Relaxed structures: amorphous SiO2/HfO2 with an oxide layer of 75% Al and 25% Ra

Each slab has the added oxide between SiO2 below and HfO2 above. Learned potentials melted, quenched and relaxed it. DFT then relaxed only its middle, for up to 12 steps.

A slab (Al6Hf24O107Ra2Si24), relaxed in r2SCAN:
163
Lattice="10.5 0 0 0 10.5 0 0 0 29" pbc="T T F"
O 4.816 9.271 5.212
O 5.303 1.534 5.338
O 2.946 6.941 5.435
O 7.318 10.379 5.423
O 1.127 8.597 5.526
O 5.71 4.229 5.639
Si 5.718 0.02 5.786
O 1.994 0.681 5.855
O 5.503 6.865 5.92
Si 4.252 7.87 5.928
O 0.053 6.23 6.002
O 7.854 5.862 6.138
Si 1.434 7.113 6.121
O 9.991 10.393 6.129
Si 5.011 2.874 6.22
O 3.381 3.003 6.186
O 0.699 2.908 6.295
Si 8.499 0.38 6.435
O 8.59 2.023 6.413
Si 6.28 5.552 6.426
Si 1.025 9.971 6.354
Si 2.096 2.129 6.611
Si 9.253 5.872 6.97
Si 9.8 2.844 7.143
O 5.594 0.103 7.409
O 3.852 8.416 7.395
O 9.397 4.352 7.509
O 1.685 7.072 7.74
O 5.571 2.79 7.765
O 1.512 9.627 7.885
O 8.112 10.235 7.878
O 6.005 5.307 8.027
O 2.183 1.842 8.216
O 9.069 6.907 8.234
Si 2.499 8.381 8.276
O 10.091 1.973 8.479
Si 6.66 10.375 8.591
Si 5.738 3.947 8.904
Si 1.011 2.072 9.316
O 5.952 9.041 9.345
O 4.304 4.122 9.637
O 4.604 6.727 9.651
O 3.102 8.737 9.718
O 6.781 0.913 9.839
Si 9.198 6.781 9.866
O 1.152 3.528 10.02
O 6.875 3.815 10.034
Si 4.674 8.287 10.003
O 0.04 5.912 10.199
O 1.109 0.894 10.41
O 7.822 6.186 10.465
Si 4.204 5.45 10.558
O 9.343 8.233 10.565
Si 1.124 4.914 10.864
O 2.644 5.563 10.985
Si 7.026 4.977 11.198
Si 6.763 0.711 11.473
O 5.464 5.377 11.617
O 4.654 8.412 11.629
O 7.794 9.984 11.818
Si 1.193 0.331 11.908
O 5.204 0.391 11.882
Si 9.084 9.011 11.969
O 10.486 9.816 12.243
O 2.643 10.188 12.258
O 7.135 1.956 12.367
O 0.757 4.664 12.41
Si 4.202 9.761 12.412
O 7.871 4.556 12.47
O 0.956 1.61 12.892
O 8.839 8.067 13.252
Al 7.726 3.148 13.448
Al 1.859 4.413 13.663
O 3.514 4.027 13.788
O 4.472 9.339 13.963
O 9.13 2.284 14.198
Si 0.194 1.959 14.255
Al 8.505 7.267 14.725
O 0.95 3.33 14.827
O 6.895 3.675 14.935
O 6.796 6.744 14.973
O 9.302 5.757 15.085
Hf 5.167 7.997 15.145
O 2.013 5.534 15.232
Al 3.548 4.464 15.437
O 0.616 0.945 15.473
Al 6.567 5.135 15.784
O 4.787 5.591 16.049
Hf 0.248 5.129 16.141
O 8.748 8.263 16.201
O 6.03 9.125 16.448
O 3.7 7.936 16.49
O 3.275 3.156 16.605
Ra 8.023 2.099 16.771
Hf 1.401 2.212 16.928
Ra 0.876 8.901 16.985
O 10.445 3.482 17.203
O 7.002 4.852 17.493
Al 4.131 6.539 17.537
O 0.094 6.223 17.761
Hf 7.65 8.424 17.823
O 3.158 10.492 17.869
O 0.247 0.978 18.046
Hf 4.613 9.169 18.144
O 5.752 2.331 18.172
O 3.104 5.264 18.17
O 5.767 7.16 18.189
Hf 4.07 3.36 18.605
O 6.502 9.954 18.678
O 2.27 2.423 18.84
O 9.125 9.403 18.774
O 3.453 7.691 18.941
O 8.142 7.012 19.223
Hf 6.697 5.536 19.316
Hf 9.823 0.466 19.637
Hf 6.132 1.12 19.749
Hf 9.921 5.952 19.659
Hf 2.81 0.711 19.756
O 8.094 1.464 19.752
Hf 2.417 6.25 19.884
O 4.848 4.757 19.992
O 0.823 7.335 20.025
O 4.505 9.989 20.128
O 4.344 2.067 20.209
O 8.252 4.631 20.186
O 1.046 4.735 20.201
O 1.138 10.174 20.252
O 2.846 0.609 21.838
O 6.342 0.605 21.84
O 9.847 0.604 21.845
O 2.848 5.859 21.846
O 6.344 5.855 21.849
O 9.843 5.855 21.849
O 2.841 3.332 22.041
O 6.342 3.331 22.04
O 9.847 3.328 22.04
O 2.842 8.583 22.044
O 6.345 8.578 22.039
O 9.843 8.579 22.035
Hf 1.094 4.443 22.333
Hf 4.593 4.445 22.334
Hf 8.096 4.445 22.331
Hf 1.092 9.695 22.325
Hf 4.595 9.693 22.326
Hf 8.093 9.694 22.326
Hf 2.843 1.856 23.426
Hf 6.342 1.858 23.424
Hf 9.844 1.858 23.427
Hf 2.843 7.109 23.43
Hf 6.345 7.107 23.431
Hf 9.844 7.111 23.428
O 1.101 0.563 23.799
O 4.595 0.563 23.798
O 8.087 0.566 23.796
O 1.1 5.815 23.802
O 4.594 5.812 23.808
O 8.095 5.815 23.804
O 1.092 3.003 23.859
O 4.589 3.003 23.854
O 8.095 3.005 23.851
O 1.089 8.256 23.853
O 4.595 8.252 23.852
O 8.095 8.256 23.852

A slab (Al6Hf24O107Ra2Si24), relaxed in r2SCAN:
163
Lattice="10.5 0 0 0 10.5 0 0 0 29" pbc="T T F"
O 3.835 1.949 5.391
O 5.42 7.312 5.39
O 4.566 9.791 5.473
O 4.214 4.76 5.638
O 7.179 9.641 5.551
O 2.009 0.063 5.824
O 2.869 7.014 5.929
O 0.617 8.298 5.881
O 9.753 10.49 5.883
Si 3.579 0.453 6.034
O 0.619 5.64 6.017
Si 5.799 8.831 5.956
Si 4.319 6.324 6.133
O 7.817 1.751 6.24
Si 3.627 3.347 6.237
Si 8.202 0.136 6.363
O 2.006 3.444 6.415
Si 0.658 9.84 6.379
O 9.778 3.491 6.525
Si 1.352 7.005 6.477
Si 0.667 4.243 6.847
Si 8.435 2.931 7.225
O 5.976 8.555 7.549
O 3.978 0.544 7.612
O 4.425 3.103 7.633
O 7.401 4.099 7.748
O 4.625 6.351 7.736
O 0.725 9.852 7.988
O 8.092 10.269 7.958
O 1.272 7.04 8.111
O 0.771 4.534 8.446
Si 4.677 1.736 8.471
O 8.822 2.155 8.592
Si 5.634 7.336 8.562
O 6.238 1.427 8.795
Si 1.098 8.552 8.931
Si 7.788 0.97 9.006
O 6.863 6.361 9.012
Si 7.021 4.772 9.178
O 2.579 8.877 9.434
O 5.655 4.196 9.813
O 5.005 7.901 9.872
O 4.087 2.185 9.96
Si 1.269 4.322 10.002
O 2.903 4.505 10.06
O 10.443 8.723 10.063
O 8.277 0.124 10.328
O 8.199 4.931 10.296
Si 4.264 3.731 10.483
Si 3.719 8.574 10.536
O 8.154 7.86 10.636
O 0.934 2.886 10.741
Si 9.039 9.212 10.768
O 0.559 5.451 10.929
Si 7.849 6.35 11.137
O 4.325 9.968 11.1
O 6.352 6.239 11.642
O 3.095 7.573 11.6
O 2.187 0.746 11.704
Si 1.21 1.959 12.061
O 4.458 4.091 12.156
Si 3.608 0.222 12.347
O 9.273 9.454 12.34
Si 0.049 5.729 12.448
O 8.881 6.066 12.44
O 10.387 1.313 12.739
O 4.424 1.467 12.923
Al 5.39 5.552 12.86
O 2.028 2.874 13.226
O 0.929 6.825 13.169
O 10.303 4.365 13.326
Al 3.837 2.953 13.533
Hf 2.708 7.751 13.544
O 3.344 9.606 13.464
Si 9.937 10.401 13.461
O 4.478 6.733 13.824
Al 8.36 4.809 13.89
O 7.755 3.186 14.016
O 6.602 5.44 14.153
O 0.632 9.592 14.159
Al 0.939 3.689 14.521
O 8.856 0.164 14.689
O 7.581 7.79 14.953
O 4.53 3.479 15.063
O 2.091 4.808 15.143
Al 5.893 6.911 15.069
O 9.07 5.539 15.284
O 6.077 0.999 15.53
O 0.353 2.426 15.518
Hf 6.597 2.894 15.533
O 2.371 8.112 15.572
Hf 7.09 9.848 15.577
Al 0.776 8.845 15.743
O 5.408 8.611 15.767
Si 8.651 6.942 15.916
O 9.955 7.821 16.241
O 5.061 6.065 16.405
Hf 9.854 1.136 16.498
Hf 3.378 4.701 16.587
O 8.219 2.304 16.712
O 0.777 10.157 16.915
Hf 3.867 8.178 17.008
O 7.738 6.635 17.24
O 8.014 10.087 17.238
O 6.494 3.851 17.399
O 2.635 6.436 17.51
O 2.44 3.259 17.637
O 3.271 9.793 17.899
Hf 6.19 5.781 18.291
O 10.049 1.569 18.469
Hf 8.171 3.083 18.601
O 9.889 4.071 18.573
O 4.426 4.817 18.75
O 4.866 7.411 18.671
Hf 1.469 9.97 18.917
Ra 4.619 1.92 19.056
Hf 1.04 3.09 19.069
Ra 9.879 6.645 19.076
O 10.101 9.277 19.067
Hf 8.33 9.982 19.249
Hf 3.271 6.363 19.407
O 7.449 1.394 19.61
O 7.391 4.767 19.618
O 1.995 1.294 19.687
O 2.095 8.153 19.698
O 7.509 8.336 19.729
O 1.898 4.839 19.784
O 0.615 3.028 21.372
O 5.86 3.044 21.371
O 0.619 6.531 21.373
O 5.864 6.534 21.371
O 0.612 10.037 21.366
O 5.862 10.032 21.363
O 3.139 3.038 21.57
O 8.389 3.038 21.565
O 3.142 6.535 21.566
O 8.394 6.532 21.56
O 3.139 10.037 21.559
O 8.386 10.033 21.57
Hf 2.024 1.286 21.852
Hf 7.276 1.286 21.852
Hf 2.026 4.786 21.858
Hf 7.273 4.786 21.855
Hf 2.026 8.286 21.85
Hf 7.275 8.281 21.852
Hf 4.61 10.035 22.947
Hf 4.61 3.037 22.956
Hf 9.86 3.033 22.954
Hf 4.611 6.536 22.956
Hf 9.859 6.532 22.953
Hf 9.862 10.033 22.951
O 0.653 1.281 23.326
O 5.902 1.287 23.319
O 0.653 4.781 23.328
O 5.904 4.789 23.33
O 0.653 8.288 23.32
O 5.904 8.286 23.323
O 3.463 1.284 23.378
O 8.713 1.286 23.379
O 3.462 4.789 23.387
O 8.712 4.786 23.382
O 3.463 8.29 23.377
O 8.713 8.279 23.379

A slab (Al6Hf24O107Ra2Si24), relaxed in r2SCAN:
163
Lattice="10.5 0 0 0 10.5 0 0 0 29" pbc="T T F"
O 3.696 0.195 5.309
O 1.957 2.213 5.346
O 0.95 10.071 5.396
O 6.264 9.827 5.509
O 7.103 7.134 5.682
O 8.821 9.131 5.692
Si 2.177 0.62 5.769
O 6.562 4.452 5.777
O 9.173 5.46 5.773
O 1.336 4.87 5.863
O 0.394 7.495 6.024
O 3.919 3.954 6.121
Si 7.304 8.705 6.137
Si 5.102 0.3 6.165
Si 2.313 3.588 6.213
Si 7.601 5.665 6.219
Si 10.387 9.056 6.18
O 5.554 1.892 6.285
Si 0.138 5.901 6.373
Si 5.445 3.518 6.579
O 2.238 0.575 7.377
O 4.855 10.169 7.65
O 10.259 9.547 7.722
O 2.057 3.175 7.76
O 7.612 5.646 7.842
O 6.982 8.707 7.75
O 0.058 5.784 7.988
O 5.776 3.847 8.169
Si 1.889 1.726 8.445
Si 5.565 8.991 8.515
O 4.657 7.613 8.555
O 0.335 1.472 8.841
Si 6.919 4.729 8.973
O 2.16 7.076 9.066
Si 10.296 10.442 9.051
Si 0.797 6.213 9.361
O 7.958 3.578 9.582
Si 3.69 6.919 9.634
O 2.799 1.498 9.749
O 8.789 10.383 9.688
O 3.793 5.313 9.955
O 5.62 9.605 9.986
O 0.789 9.733 10.078
O 10.317 7.242 10.186
O 6.385 1.671 10.316
O 1.242 4.93 10.277
O 6.602 5.601 10.332
Si 7.559 2.667 10.867
Si 5.762 0.341 10.994
Si 2.689 4.743 11.037
Si 0.33 8.519 11.031
O 3.962 7.655 11.06
Si 8.507 0.047 11.276
Si 3.005 1.648 11.347
O 8.712 1.661 11.522
O 3.069 3.269 11.566
O 4.383 0.816 11.712
O 1.665 8.264 11.834
Si 7.142 5.296 11.893
O 9.524 9.322 11.885
O 7.028 10.277 11.915
O 6.946 3.643 12.022
O 8.742 5.499 12.009
O 1.797 1.05 12.238
O 2.734 5.76 12.325
Si 2.943 7.391 12.299
O 6.481 6.147 13.087
O 10.389 7.121 13.14
O 0.248 4.42 13.343
Si 9.723 5.643 13.323
Al 9.693 8.611 13.664
Si 1.285 0.707 13.762
O 3.274 7.902 13.763
O 0.574 9.683 13.907
O 0.222 1.76 14.302
O 8.154 8.559 14.351
Al 7.231 7.053 14.492
O 2.614 0.138 14.556
Al 0.959 3.378 14.604
O 8.79 5.856 14.715
Al 2.148 8.909 14.654
O 2.603 2.749 14.908
Ra 7.404 1.236 15.425
Ra 3.99 5.309 15.37
O 5.907 7.391 15.576
O 0.712 4.449 15.927
O 5.045 10.315 15.885
Hf 3.676 1.322 16.026
O 1.566 8.104 15.998
O 5.166 2.675 16.203
Al 9.625 5.152 16.367
O 8.389 3.861 16.489
Hf 5.436 8.708 17.107
O 7.251 9.794 17.442
O 2.784 10.434 17.377
O 9.625 6.647 17.464
O 3.012 4.861 17.72
O 3.675 7.673 17.806
O 10.321 1.846 17.921
O 3.465 2.247 17.936
Hf 1.802 8.711 17.868
O 10.364 9.436 17.874
O 6.918 1.99 17.991
O 6.825 7.351 18.007
Al 5.281 2.877 18.072
O 10.337 4.358 18.113
Hf 8.608 8.416 18.172
Hf 8.699 3.109 18.311
Hf 1.636 3.453 18.284
O 5.618 4.525 18.572
O 5.074 9.969 18.955
Hf 3.256 6.109 19.244
Hf 3.356 0.659 19.334
Hf 10.387 0.448 19.375
Hf 6.844 0.478 19.354
Hf 10.259 5.848 19.403
Hf 6.736 5.916 19.386
O 1.49 7.237 19.433
O 8.408 4.692 19.543
O 8.565 9.85 19.641
O 1.715 9.938 19.62
O 5.121 1.932 19.796
O 1.641 1.987 19.799
O 1.622 4.745 19.791
O 8.624 1.818 19.914
O 5.029 6.888 19.942
O 8.688 7.219 19.858
O 3.331 0.755 21.493
O 6.836 0.755 21.493
O 10.334 0.755 21.494
O 3.339 6.006 21.493
O 6.84 6.005 21.49
O 10.336 6.004 21.492
O 3.34 3.283 21.693
O 6.841 3.284 21.69
O 10.339 3.283 21.691
O 3.339 8.534 21.688
O 6.837 8.533 21.685
O 10.339 8.533 21.688
Hf 1.588 2.171 21.979
Hf 5.091 2.173 21.978
Hf 8.589 2.17 21.979
Hf 1.589 7.422 21.975
Hf 5.088 7.421 21.973
Hf 8.588 7.421 21.972
Hf 3.34 4.757 23.08
Hf 6.841 4.76 23.078
Hf 10.339 4.757 23.079
Hf 3.337 10.008 23.078
Hf 6.837 10.005 23.077
Hf 10.337 10.007 23.078
O 5.085 0.804 23.45
O 1.589 6.052 23.448
O 5.091 6.053 23.447
O 1.586 0.802 23.452
O 8.587 0.804 23.454
O 1.588 3.611 23.507
O 5.092 3.613 23.504
O 8.59 3.614 23.504
O 8.588 6.056 23.451
O 1.587 8.862 23.5
O 5.088 8.861 23.501
O 8.586 8.863 23.497

A slab (Al6Hf24O107Ra2Si24), relaxed in r2SCAN:
163
Lattice="10.5 0 0 0 10.5 0 0 0 29" pbc="T T F"
O 6.327 1.685 5.239
O 8.274 3.358 5.158
O 5.627 4.313 5.473
O 10.084 5.055 5.567
O 4.597 10.316 5.599
O 1.891 0.118 5.698
Si 6.782 3.162 5.73
O 0.167 2.249 5.872
Si 9.652 3.538 6.014
O 1.067 7.062 6.02
O 9.02 7.674 6.04
O 9.786 10.264 5.999
O 7.184 9.766 6.102
Si 5.993 0.391 6.167
O 3.271 8.268 6.239
O 3.303 5.57 6.315
Si 3.222 9.884 6.32
Si 0.534 0.724 6.402
Si 10.114 6.482 6.377
Si 8.67 9.215 6.53
Si 4.653 4.762 6.739
Si 2.508 6.942 6.732
O 6.888 3.154 7.358
O 4.352 3.371 7.576
O 9.363 3.619 7.597
O 5.704 0.952 7.691
O 5.41 5.811 7.705
O 3.261 10.345 7.872
O 0.81 0.624 8.031
O 9.987 6.098 7.97
Si 5.638 2.513 8.164
O 8.748 9.251 8.152
O 2.224 7.022 8.324
Si 9.175 4.836 8.636
O 6.569 7.898 8.649
Si 2.168 0.381 8.921
O 7.698 5.417 8.9
Si 6.348 6.304 8.905
Si 7.664 8.885 9.282
O 2.753 1.796 9.617
O 5.841 2.739 9.719
O 2.611 4.64 9.734
Si 2.286 6.281 9.762
O 9.7 4.182 10.015
O 1.755 9.713 10.01
O 6.985 10.183 9.961
O 5.775 6.272 10.426
Si 2.784 3.196 10.509
O 0.911 6.454 10.545
O 3.394 7.203 10.51
O 8.313 8.011 10.5
Si 4.802 7.284 11.283
O 0.263 0.521 11.53
Al 5.942 2.849 11.473
O 4.113 3.506 11.506
Si 9.124 3.963 11.491
O 5.356 8.819 11.497
Si 1.021 9.612 11.465
Si 6.371 10.163 11.482
O 1.585 2.943 11.57
O 7.517 3.913 11.697
O 5.887 1.116 11.929
O 10.235 8.479 11.976
Al 0.18 6.618 12.055
Si 8.5 8.384 12.066
Si 0.575 1.91 12.316
O 9.649 2.66 12.264
O 9.555 5.274 12.385
O 7.67 9.715 12.429
O 2.133 9.302 12.564
O 4.557 6.49 12.672
Al 4.29 4.746 12.847
O 8.103 7.195 13.066
O 5.812 4.061 13.359
O 1.3 6.768 13.369
Hf 7.557 5.188 13.655
O 1.085 1.509 13.758
O 2.947 4.683 13.96
Hf 2.722 8.579 14.301
Si 1.841 5.738 14.494
O 4.596 8.933 14.541
O 8.701 4.249 15.028
O 6.446 6.162 15.002
Al 0.476 0.828 15.21
O 0.709 4.917 15.257
O 2.595 6.85 15.436
O 1.821 9.918 15.503
Hf 6.034 7.991 15.56
O 9.577 10.433 15.574
Si 10.05 3.987 15.924
O 0.112 2.407 16.046
Ra 4.384 4.936 16.397
O 7.567 8.568 16.66
Al 9.149 9.344 16.818
O 4.931 7.46 17.024
O 0.048 8.326 17.105
Al 1.361 9.43 17.174
O 10.042 4.25 17.523
O 1.137 0.53 17.861
Hf 0.388 2.372 18.202
O 2.216 3.253 18.193
O 2.345 8.892 18.524
O 8.776 9.864 18.52
O 5.533 4.125 18.584
O 5.551 9.496 18.621
O 5.517 1.677 18.752
O 8.931 2.091 18.787
Hf 4.154 7.982 18.901
Hf 7.382 8.287 18.905
O 8.463 6.776 18.971
Hf 3.839 2.828 19.187
Hf 7.14 2.826 19.228
O 3.66 6.097 19.166
Ra 0.401 6.514 19.162
O 5.864 7.218 19.838
O 0.467 1.451 20.137
Hf 1.87 10.366 20.113
Hf 5.483 0.171 20.203
Hf 9.073 0.381 20.221
O 3.495 1.16 20.157
Hf 5.369 5.364 20.24
O 7.225 1.371 20.561
O 3.77 9.2 20.642
O 0.186 9.375 20.63
O 3.89 3.96 20.732
O 7.066 4.161 20.651
O 7.324 9.387 20.655
O 1.977 0.015 22.326
O 5.478 0.018 22.328
O 8.968 0.019 22.327
O 1.977 5.266 22.331
O 5.478 5.27 22.332
O 8.97 5.27 22.333
O 1.98 2.74 22.522
O 5.482 2.742 22.527
O 8.98 2.743 22.525
O 1.979 7.989 22.524
O 5.48 7.991 22.528
O 8.978 7.992 22.525
Hf 0.23 3.855 22.813
Hf 3.73 3.855 22.813
Hf 7.229 3.86 22.816
Hf 0.23 9.103 22.809
Hf 3.731 9.104 22.81
Hf 7.229 9.109 22.813
Hf 1.98 1.267 23.909
Hf 5.481 1.269 23.913
Hf 8.979 1.27 23.912
Hf 1.98 6.518 23.914
Hf 5.481 6.519 23.917
Hf 8.978 6.52 23.916
O 0.231 2.415 24.338
O 3.729 2.414 24.339
O 7.231 2.417 24.34
O 0.228 5.224 24.284
O 3.73 5.224 24.287
O 7.227 5.226 24.295
O 0.23 7.666 24.339
O 3.729 7.666 24.341
O 7.231 7.668 24.342
O 0.227 10.474 24.279
O 3.729 10.473 24.282
O 7.228 10.475 24.289

A slab (Al6Hf24O107Ra2Si24), relaxed in r2SCAN:
163
Lattice="10.5 0 0 0 10.5 0 0 0 29" pbc="T T F"
O 10.432 10.447 5.11
O 2.629 0.649 5.21
O 0.204 5.222 5.208
O 7.85 9.579 5.233
O 2.8 4.302 5.327
O 0.784 2.546 5.388
O 5.471 4.987 5.439
O 8.093 5.905 5.399
O 6.049 7.687 5.592
O 9.876 7.841 5.561
O 5.212 10.276 5.607
Si 1.084 0.961 5.691
Si 1.238 4.073 5.789
Si 9.383 9.387 5.803
O 4.524 2.376 5.923
Si 6.55 6.152 5.906
Si 9.622 6.257 5.908
Si 4.257 4.004 6.022
Si 6.425 9.243 5.991
Si 4.026 0.804 6.079
O 1.032 0.646 7.279
O 1.184 4.244 7.401
O 9.28 9.691 7.408
O 6.723 6.075 7.5
O 9.85 6.064 7.527
O 3.598 0.367 7.612
O 4.113 4.438 7.58
O 6.734 9.429 7.593
O 8.1 3.856 8.284
Si 2.177 0.593 8.401
O 7.815 1.216 8.447
Si 0.467 5.274 8.421
Si 8.024 10.09 8.356
O 1.616 6.492 8.517
O 4.33 7.071 8.548
O 5.628 2.714 8.726
Si 5.86 6.463 8.847
Si 7.337 2.702 8.952
Si 4.669 3.875 8.993
O 2.232 1.938 9.277
Si 2.955 6.712 9.326
O 2.127 9.938 9.489
O 5.501 5.087 9.718
O 10.49 4.799 9.837
O 8.332 9.61 9.885
O 6.437 7.403 10.057
O 3.878 3.34 10.406
O 3.091 5.496 10.375
O 7.4 2.71 10.614
O 2.636 7.768 10.608
O 0.225 8.778 10.602
Si 2.955 2.016 10.718
Si 1.774 9.148 10.832
Si 9.466 9.694 11.017
O 4.008 0.887 11.155
O 9.998 0.715 11.349
Si 10.221 5.02 11.392
Al 4.42 4.728 11.59
Si 5.862 7.646 11.583
O 9.012 6.065 11.743
O 1.783 2.118 11.817
O 5.307 9.173 11.755
O 10.063 3.463 11.904
Al 2.69 6.41 11.927
O 4.675 6.589 11.94
Si 0.199 1.958 12.15
Si 6.828 2.696 12.105
O 0.993 5.71 12.072
Si 5.034 0.218 12.219
O 2.16 9.652 12.286
O 6.341 1.124 12.351
O 5.621 3.758 12.376
O 8.967 8.91 12.355
O 7.008 7.345 12.692
Si 8.633 7.331 12.723
O 3.135 4.843 12.911
O 7.902 3.027 13.22
O 2.241 7.176 13.467
O 4.388 0.127 13.734
O 10.385 1.807 13.74
Al 1.563 5.445 13.871
Al 9.384 3.261 14.025
Hf 3.119 8.854 14.016
O 10.374 4.738 14.246
O 9.278 7.173 14.195
O 4.771 8.074 14.826
Ra 4.908 4.767 15.105
Ra 9.833 9.903 15.221
O 6.097 2.207 15.388
O 2.14 5.512 15.52
O 2.045 9.42 15.461
O 6.979 9.718 15.499
Hf 5.345 0.468 15.6
O 8.572 3.648 15.643
Hf 9.019 5.661 15.594
O 7.173 6.48 15.704
Al 6.305 8.028 15.67
O 3.805 0.4 16.93
Hf 7.481 2.512 17.012
O 10.234 5.524 17.144
O 0.867 0.717 17.284
Hf 1.905 6.242 17.321
O 0.716 8.03 17.296
O 5.966 8.509 17.346
O 8.579 0.7 17.51
Hf 2.117 9.641 17.544
O 6.189 0.9 17.561
O 3.237 7.752 17.62
O 6.277 3.861 17.733
Al 7.245 9.847 17.777
O 3.506 5.162 17.862
O 8.549 8.702 18.013
O 8.872 2.979 18.479
Hf 10.207 1.178 18.77
Hf 4.616 0.823 18.893
Hf 9.959 7.805 18.913
Hf 4.801 7.999 18.858
Hf 4.861 4.418 18.994
Hf 9.919 4.596 19.035
O 4.033 2.621 19.155
O 3.45 9.743 19.175
O 1.006 6.115 19.277
O 0.766 2.796 19.388
O 8.827 6.164 19.43
O 0.592 9.697 19.367
O 6.21 9.803 19.401
O 5.745 6.301 19.461
O 4.822 8.12 20.91
O 10.084 0.933 21.01
O 4.922 4.537 21.059
O 10.227 4.487 21.07
O 10.159 7.931 21.063
O 2.167 7.989 21.12
O 4.979 1.023 21.177
O 2.244 4.527 21.179
O 2.184 0.871 21.265
Hf 1.344 2.734 21.407
Hf 1.137 6.189 21.425
Hf 6.17 9.683 21.413
O 7.439 4.227 21.469
Hf 1.055 9.685 21.489
Hf 6.38 6.054 21.596
O 7.415 8.079 21.64
O 7.49 0.595 22.065
Hf 3.654 7.962 22.534
Hf 6.291 2.532 22.555
Hf 9.018 4.413 22.653
Hf 3.773 4.662 22.688
Hf 9.076 7.754 22.691
Hf 3.706 0.775 22.787
Hf 9.251 1.075 22.786
O 0.014 2.738 22.932
O 2.93 2.739 22.857
O 10.324 6.165 22.995
O 2.51 6.279 23.023
O 5.002 6.491 22.97
O 4.949 9.498 22.983
O 7.884 6.105 23.114
O 2.399 9.622 23.096
O 9.922 9.65 23.139
O 8.101 2.685 23.495
O 5.462 4.018 23.474
O 5.231 1.466 23.794

A slab (Al6Hf24O107Ra2Si24), relaxed in r2SCAN:
163
Lattice="10.5 0 0 0 10.5 0 0 0 29" pbc="T T F"
O 8.019 7.15 5.272
O 6.321 9.27 5.377
O 5.318 6.712 5.523
O 8.17 0.663 5.727
O 4.869 4.063 5.664
Si 6.573 7.713 5.85
O 5.598 1.404 5.899
O 0.346 6.641 5.919
O 3.066 2.214 6.077
Si 6.651 0.181 6.164
O 2.818 5.676 6.17
O 0.367 1.914 6.315
Si 4.449 5.534 6.264
Si 9.285 6.987 6.31
Si 4.62 2.615 6.397
O 8.524 3.012 6.496
Si 9.27 1.555 6.592
O 1.88 10.378 6.642
Si 1.857 1.486 6.874
Si 1.638 6.504 6.921
O 9.398 8.479 6.963
O 8.886 5.684 7.193
O 2.342 7.92 7.24
O 6.735 7.722 7.469
Si 8.494 4.187 7.609
O 6.513 10.289 7.762
O 9.37 0.597 7.915
O 4.791 5.529 7.859
Si 1.972 9.331 7.875
O 4.869 2.918 7.998
Si 9.541 9.507 8.219
O 7.057 4.287 8.309
O 1.124 5.967 8.387
O 2.27 1.735 8.462
O 9.59 3.572 8.637
Si 6.81 8.898 8.579
Si 5.484 4.293 8.654
O 0.569 9.319 8.712
O 3.149 9.835 8.867
O 8.326 9.056 9.187
Si 2.779 0.77 9.644
O 5.915 8.483 9.867
Si 1.075 5.906 9.966
Si 9.893 3.639 10.244
O 5.139 4.238 10.2
O 0.897 4.312 10.332
O 1.436 0.567 10.528
O 10.272 6.687 10.515
O 2.351 6.678 10.608
O 3.832 1.369 10.734
O 9.752 2.192 10.935
O 8.9 4.634 11.105
Si 5.468 7.979 11.347
Si 4.837 4.852 11.648
O 5.425 6.369 11.586
O 3.949 8.486 11.584
O 8.077 0.243 11.808
Si 9.63 5.923 11.812
Si 2.578 7.712 11.846
O 1.379 8.83 11.89
Si 1.356 10.454 11.985
Si 9.199 1.322 12.19
O 3.34 4.694 12.159
Si 3.98 1.159 12.376
O 5.354 0.46 12.63
O 6.419 8.466 12.554
O -0.001 0.403 12.731
O 5.841 4.087 12.736
O 0.367 5.432 12.737
O 8.748 6.888 12.702
Al 6.817 10.139 12.807
O 2.64 0.371 12.865
Al 2.017 5.24 13.172
O 2.475 6.976 13.265
O 8.683 2.244 13.411
O 3.964 2.421 13.421
Si 5.118 3.366 14.038
Ra 10.48 8.257 14.175
Ra 6.951 6.248 14.302
O 7.256 10.487 14.564
Al 7.732 1.748 14.756
O 1.778 4.514 14.777
O 4.599 4.673 14.868
O 6.206 2.607 14.996
O 9.788 6.157 15.854
Al 3.26 4.765 15.962
Al 7.186 9.513 16.04
Al 0.647 5.067 16.066
O 8.648 1.846 16.216
O 6.067 8.159 16.237
O 8.684 8.661 16.169
O 2.138 6.046 16.553
O 3.129 3.211 16.739
O 0.206 3.804 17.341
O 6.96 0.069 17.491
Hf 9.257 7.317 17.492
O 0.651 8.723 17.517
O 4.382 5.579 17.557
O 3.979 0.611 17.761
O 7.496 6.255 17.814
O 0.627 1.081 17.883
Hf 5.758 1.764 17.944
Hf 9.41 2.257 17.9
Hf 5.585 7.206 17.873
O 3.847 8.293 17.896
Hf 2.469 2.039 18.105
Hf 2.045 7.399 18.099
O 7.226 3.107 18.235
O 0.336 6.295 18.202
O 4.514 2.902 18.966
O 9.108 8.758 19.088
Hf 0.436 9.972 19.171
Hf 3.896 4.708 19.34
Hf 7.607 4.829 19.343
O 5.885 8.63 19.346
Hf 3.914 9.79 19.319
O 2.084 3.565 19.39
Hf 0.406 4.729 19.36
Hf 7.494 9.886 19.377
O 9.299 3.552 19.524
O 9.14 0.791 19.594
O 2.101 8.821 19.637
O 5.835 0.775 19.735
O 2.34 6.077 19.742
O 2.335 0.754 19.808
O 5.72 5.758 19.768
O 9.136 6.023 19.873
O 0.48 4.852 21.444
O 3.975 4.854 21.447
O 7.485 4.856 21.446
O 0.475 10.104 21.439
O 3.985 10.105 21.44
O 7.48 10.106 21.439
O 0.484 2.132 21.627
O 3.978 2.132 21.632
O 7.481 2.132 21.632
O 0.481 7.378 21.637
O 3.98 7.38 21.634
O 7.478 7.381 21.635
Hf 2.23 1.014 21.918
Hf 5.73 1.015 21.92
Hf 9.232 1.013 21.919
Hf 2.23 6.261 21.929
Hf 5.729 6.264 21.926
Hf 9.229 6.262 21.929
Hf 0.482 3.596 23.025
Hf 3.979 3.597 23.027
Hf 7.483 3.597 23.025
Hf 0.48 8.848 23.023
Hf 3.981 8.849 23.023
Hf 7.48 8.852 23.024
O 9.234 2.447 23.446
O 5.73 2.45 23.448
O 2.226 4.888 23.403
O 5.73 4.891 23.397
O 9.235 4.89 23.403
O 2.228 10.138 23.386
O 5.732 10.144 23.395
O 9.229 10.142 23.394
O 2.23 2.444 23.452
O 2.232 7.698 23.455
O 5.729 7.701 23.452
O 9.228 7.7 23.452
